Relaxed structures from a DFT study of the Σ89 (994)[1-10] symmetric tilt grain boundary in bcc W

They can include metastable forms and reference structures, such as a clean host or a free molecule. Learned potentials proposed many of the starting structures, and made any amorphous part.

One form of the boundary (W210), relaxed in r2SCAN:
210
Lattice="8.9633 0 0 2.2408 14.9481 0 0 0 25.5359" pbc="T T T"
W 5.594 7.732 0.079
W 10.093 7.732 0.077
W 7.849 14.449 0.278
W 3.358 14.453 0.277
W 3.364 6.215 0.511
W 7.842 6.229 0.488
W 5.602 12.945 0.752
W 10.086 12.972 0.775
W 1.129 4.703 0.946
W 5.595 4.705 0.945
W 3.359 11.434 1.263
W 7.847 11.435 1.265
W 3.362 3.164 1.392
W 7.845 3.159 1.435
W 5.605 9.94 1.727
W 10.083 9.937 1.713
W 1.096 1.652 1.907
W 5.63 1.656 1.91
W 3.363 8.429 2.221
W 7.843 8.447 2.162
W 3.365 0.17 2.412
W 7.843 0.171 2.588
W 1.158 6.87 2.717
W 5.564 6.876 2.731
W 3.399 13.617 2.868
W 7.81 13.624 2.863
W 7.844 5.367 2.97
W 3.361 5.276 3.069
W 5.605 12.093 3.365
W 10.085 12.085 3.388
W 1.206 3.739 3.497
W 5.517 3.741 3.496
W 3.362 2.338 4.042
W 3.343 10.669 4.001
W 7.869 10.716 4.039
W 7.845 2.637 4.223
W 10.079 9.231 4.254
W 5.608 9.252 4.279
W 1.184 0.876 4.591
W 5.541 0.874 4.59
W 7.845 7.513 4.633
W 3.352 7.219 4.73
W 5.618 14.03 5.064
W 6.465 5.244 5.302
W 9.238 5.251 5.304
W 2.462 13.476 5.36
W 8.773 13.476 5.358
W 3.362 4.859 6.04
W 7.845 0.895 6.143
W 5.516 7.541 6.16
W 1.198 7.558 6.178
W 3.36 1.239 6.403
W 3.351 9.311 6.429
W 1.157 2.702 6.548
W 5.569 2.702 6.545
W 7.847 9.285 6.474
W 10.092 10.873 6.587
W 5.586 10.75 6.68
W 7.844 3.915 7.194
W 7.771 12.173 7.339
W 3.423 12.181 7.36
W 5.548 5.466 7.749
W 1.174 5.466 7.753
W 10.084 13.716 7.809
W 5.596 13.764 7.797
W 7.837 6.989 8.025
W 1.11 0.33 8.148
W 5.61 0.326 8.138
W 3.362 7.022 8.109
W 5.602 8.574 8.594
W 10.083 8.584 8.598
W 7.843 1.794 8.771
W 3.361 1.907 8.835
W 3.353 10.074 9
W 7.848 10.07 8.999
W 1.119 3.316 9.296
W 5.603 3.315 9.295
W 10.081 11.573 9.445
W 5.602 11.58 9.464
W 3.361 4.839 9.763
W 7.842 4.858 9.776
W 3.361 13.115 9.931
W 7.84 13.116 9.917
W 1.12 6.366 10.264
W 5.6 6.367 10.262
W 5.6 14.615 10.385
W 10.083 14.603 10.401
W 3.36 7.886 10.703
W 7.842 7.871 10.676
W 1.115 1.152 10.905
W 5.606 1.155 10.896
W 5.604 9.406 11.14
W 10.08 9.405 11.147
W 3.357 2.663 11.41
W 7.845 2.662 11.397
W 3.359 10.921 11.598
W 7.843 10.916 11.589
W 1.113 4.173 11.9
W 5.607 4.182 11.9
W 5.598 12.436 12.063
W 10.084 12.436 12.06
W 3.361 5.686 12.359
W 7.841 5.694 12.377
W 7.837 13.942 12.534
W 3.365 13.945 12.558
W 1.112 7.216 12.845
W 5.61 7.216 12.847
W 3.355 0.499 13.046
W 7.846 0.496 13.045
W 3.362 8.719 13.256
W 7.84 8.733 13.279
W 1.118 1.976 13.543
W 5.602 2.003 13.52
W 5.609 10.243 13.713
W 10.075 10.245 13.714
W 3.357 3.513 14.033
W 7.845 3.514 14.03
W 3.359 11.789 14.203
W 7.842 11.784 14.16
W 1.122 5.011 14.481
W 5.599 5.008 14.495
W 5.574 13.292 14.678
W 10.109 13.296 14.675
W 3.361 6.501 14.93
W 7.842 6.519 14.989
W 7.839 14.778 15.18
W 3.361 14.777 15.356
W 5.64 8.072 15.499
W 10.046 8.078 15.485
W 3.394 1.324 15.631
W 7.805 1.331 15.636
W 3.36 9.581 15.738
W 7.843 9.672 15.837
W 5.599 2.855 16.133
W 1.119 2.864 16.156
W 5.687 11.207 16.264
W 9.998 11.209 16.265
W 3.335 4.232 16.807
W 7.861 4.279 16.769
W 7.842 12.61 16.81
W 1.125 5.717 17.022
W 5.596 5.697 17.047
W 3.359 12.311 16.991
W 3.359 7.435 17.401
W 5.663 14.074 17.358
W 10.02 14.072 17.359
W 7.852 7.729 17.498
W 5.587 0.919 17.832
W 2.431 1.472 18.126
W 8.742 1.472 18.128
W 1.966 9.697 18.072
W 4.739 9.704 18.07
W 7.842 10.09 18.808
W 5.688 7.407 18.928
W 10.006 7.39 18.946
W 3.359 14.053 18.911
W 7.853 5.637 19.197
W 3.357 5.663 19.242
W 7.844 13.709 19.171
W 5.635 12.246 19.313
W 10.047 12.247 19.316
W 1.112 4.075 19.355
W 5.618 4.198 19.448
W 3.36 11.033 19.962
W 3.433 2.775 20.107
W 7.781 2.767 20.128
W 5.656 9.482 20.517
W 10.03 9.482 20.521
W 1.12 1.233 20.577
W 5.608 1.184 20.565
W 3.367 7.959 20.793
W 7.842 7.926 20.877
W 5.594 14.622 20.906
W 10.095 14.618 20.916
W 1.121 6.364 21.366
W 5.602 6.374 21.362
W 3.361 13.154 21.539
W 7.843 13.041 21.603
W 3.356 4.878 21.767
W 7.851 4.874 21.768
W 5.602 11.633 22.063
W 10.085 11.632 22.064
W 1.123 3.375 22.213
W 5.602 3.369 22.232
W 3.362 10.09 22.544
W 7.843 10.109 22.531
W 3.364 1.832 22.685
W 7.843 1.833 22.699
W 5.604 8.581 23.03
W 10.084 8.582 23.032
W 1.121 0.345 23.169
W 5.604 0.333 23.153
W 3.362 7.078 23.444
W 7.845 7.062 23.471
W 5.598 13.793 23.664
W 10.089 13.796 23.673
W 1.124 5.543 23.915
W 5.6 5.542 23.908
W 3.36 12.286 24.165
W 7.847 12.285 24.178
W 3.362 4.032 24.357
W 7.845 4.027 24.366
W 5.597 10.766 24.668
W 10.091 10.775 24.668
W 1.12 2.512 24.828
W 5.606 2.512 24.831
W 3.363 9.254 25.145
W 7.843 9.262 25.127
W 3.367 1.006 25.302
W 7.839 1.003 25.326

The cleaved cell (W102), relaxed in r2SCAN with forces of up to 0.11 eV/Å left:
102
Lattice="4.4816 0 0 2.2408 14.9481 0 0 0 37.8766" pbc="T T F"
W 4.483 9.026 7.023
W 2.242 2.265 7.233
W 2.242 10.455 7.422
W 4.483 3.7 7.635
W 4.483 11.956 7.886
W 2.242 5.233 8.053
W 2.242 13.415 8.284
W 4.483 6.716 8.456
W 4.483 14.932 8.702
W 2.242 8.197 8.831
W 4.483 1.432 9.074
W 4.483 9.728 9.422
W 2.242 2.998 9.616
W 2.242 11.224 9.895
W 4.483 4.494 10.084
W 4.483 12.744 10.382
W 2.242 6.026 10.55
W 2.242 14.231 10.823
W 4.483 7.526 11.037
W 2.242 0.798 11.284
W 2.242 9.05 11.541
W 4.483 2.307 11.738
W 4.483 10.557 12.059
W 2.242 3.833 12.231
W 2.242 12.074 12.542
W 4.483 5.361 12.695
W 4.483 13.574 12.997
W 2.242 6.884 13.175
W 4.483 0.134 13.459
W 4.483 8.389 13.68
W 2.242 1.638 13.887
W 2.242 9.89 14.178
W 4.483 3.153 14.322
W 4.483 11.394 14.673
W 2.242 4.665 14.78
W 2.242 12.899 15.149
W 4.483 6.205 15.286
W 4.483 14.4 15.643
W 2.242 7.707 15.787
W 4.483 0.946 16.01
W 4.483 9.21 16.36
W 2.242 2.506 16.475
W 2.242 10.706 16.817
W 4.483 4.02 16.872
W 4.483 12.189 17.23
W 2.242 5.446 17.267
W 2.242 13.744 17.896
W 4.483 7.036 17.981
W 2.242 0.397 18.291
W 2.242 8.556 18.328
W 4.483 1.965 18.369
W 2.242 6.124 19.626
W 4.483 12.882 19.634
W 4.483 4.57 19.662
W 2.242 11.318 19.686
W 2.242 2.987 19.993
W 4.483 9.774 20.159
W 4.483 1.448 20.772
W 2.242 8.33 20.942
W 2.242 0.006 21.174
W 4.483 6.754 21.401
W 2.242 13.449 21.537
W 2.242 5.167 21.938
W 4.483 11.893 22.037
W 4.483 3.68 22.292
W 2.242 10.443 22.471
W 2.242 2.188 22.79
W 4.483 8.922 22.98
W 4.483 0.67 23.275
W 2.242 7.418 23.512
W 4.483 14.098 23.728
W 4.483 5.895 23.987
W 2.242 12.602 24.174
W 2.242 4.378 24.456
W 4.483 11.102 24.635
W 4.483 2.867 24.921
W 2.242 9.595 25.119
W 2.242 1.355 25.377
W 4.483 8.08 25.593
W 2.242 14.776 25.838
W 2.242 6.556 26.12
W 4.483 13.264 26.333
W 4.483 5.042 26.601
W 2.242 11.747 26.808
W 2.242 3.52 27.078
W 4.483 10.251 27.285
W 4.483 2.027 27.523
W 2.242 8.732 27.751
W 2.242 0.502 27.997
W 4.483 7.238 28.236
W 2.242 13.95 28.458
W 2.242 5.675 28.802
W 4.483 12.423 29.024
W 4.483 4.22 29.186
W 2.242 10.946 29.392
W 2.242 2.697 29.612
W 4.483 9.47 29.788
W 4.483 1.229 30.007
W 2.242 7.95 30.219
W 4.483 14.667 30.461
W 4.483 6.521 30.624
W 2.242 13.236 30.853

The cleaved cell (W102), relaxed in r2SCAN with forces of up to 0.10 eV/Å left:
102
Lattice="4.4816 0 0 2.2408 14.9481 0 0 0 37.8766" pbc="T T F"
W 2.242 12.707 6.579
W 4.483 14.144 6.953
W 4.483 0.705 7.401
W 4.483 9.002 7.722
W 2.242 2.165 7.824
W 2.242 10.444 8.063
W 4.483 3.679 8.302
W 4.483 11.927 8.377
W 2.242 5.173 8.72
W 2.242 13.441 8.964
W 4.483 6.696 9.135
W 4.483 14.936 9.423
W 2.242 8.15 9.504
W 4.483 1.505 9.902
W 4.483 9.721 10.101
W 2.242 3.003 10.345
W 2.242 11.225 10.577
W 4.483 4.523 10.803
W 4.483 12.742 11.092
W 2.242 6.03 11.251
W 2.242 14.251 11.583
W 4.483 7.546 11.725
W 2.242 0.815 12.051
W 2.242 9.06 12.226
W 4.483 2.336 12.485
W 4.483 10.573 12.746
W 2.242 3.852 12.938
W 2.242 12.075 13.245
W 4.483 5.375 13.396
W 4.483 13.577 13.712
W 2.242 6.895 13.871
W 4.483 0.137 14.187
W 4.483 8.402 14.372
W 2.242 1.652 14.613
W 2.242 9.903 14.874
W 4.483 3.178 15.04
W 4.483 11.403 15.379
W 2.242 4.69 15.492
W 2.242 12.908 15.857
W 4.483 6.232 15.998
W 4.483 14.414 16.363
W 2.242 7.73 16.491
W 4.483 0.963 16.737
W 4.483 9.233 17.063
W 2.242 2.529 17.207
W 2.242 10.726 17.521
W 4.483 4.043 17.589
W 4.483 12.208 17.94
W 2.242 5.468 17.976
W 2.242 13.76 18.606
W 4.483 7.062 18.696
W 2.242 0.423 19.011
W 2.242 8.58 19.032
W 4.483 1.99 19.085
W 2.242 6.129 20.332
W 4.483 12.921 20.343
W 4.483 4.579 20.38
W 2.242 11.348 20.39
W 2.242 3 20.754
W 4.483 9.799 20.848
W 4.483 1.476 21.498
W 2.242 8.344 21.636
W 2.242 0.03 21.904
W 4.483 6.769 22.11
W 2.242 13.485 22.254
W 2.242 5.176 22.649
W 4.483 11.919 22.741
W 4.483 3.694 23.023
W 2.242 10.47 23.16
W 2.242 2.207 23.523
W 4.483 8.943 23.665
W 4.483 0.701 24.008
W 2.242 7.445 24.204
W 4.483 14.13 24.451
W 4.483 5.911 24.683
W 2.242 12.634 24.873
W 2.242 4.393 25.169
W 4.483 11.12 25.323
W 4.483 2.87 25.677
W 2.242 9.616 25.799
W 2.242 1.363 26.156
W 4.483 8.09 26.284
W 2.242 14.788 26.604
W 2.242 6.579 26.81
W 4.483 13.29 27.039
W 4.483 5.051 27.316
W 2.242 11.78 27.486
W 2.242 3.544 27.795
W 4.483 10.288 27.949
W 4.483 1.971 28.388
W 2.242 8.777 28.435
W 2.242 0.511 28.734
W 4.483 7.279 28.913
W 2.242 13.936 29.129
W 2.242 5.758 29.505
W 4.483 12.451 29.544
W 4.483 4.273 29.829
W 2.242 10.949 30.024
W 2.242 2.827 30.169
W 4.483 9.498 30.461
W 2.242 7.991 30.916
W 4.483 6.554 31.298
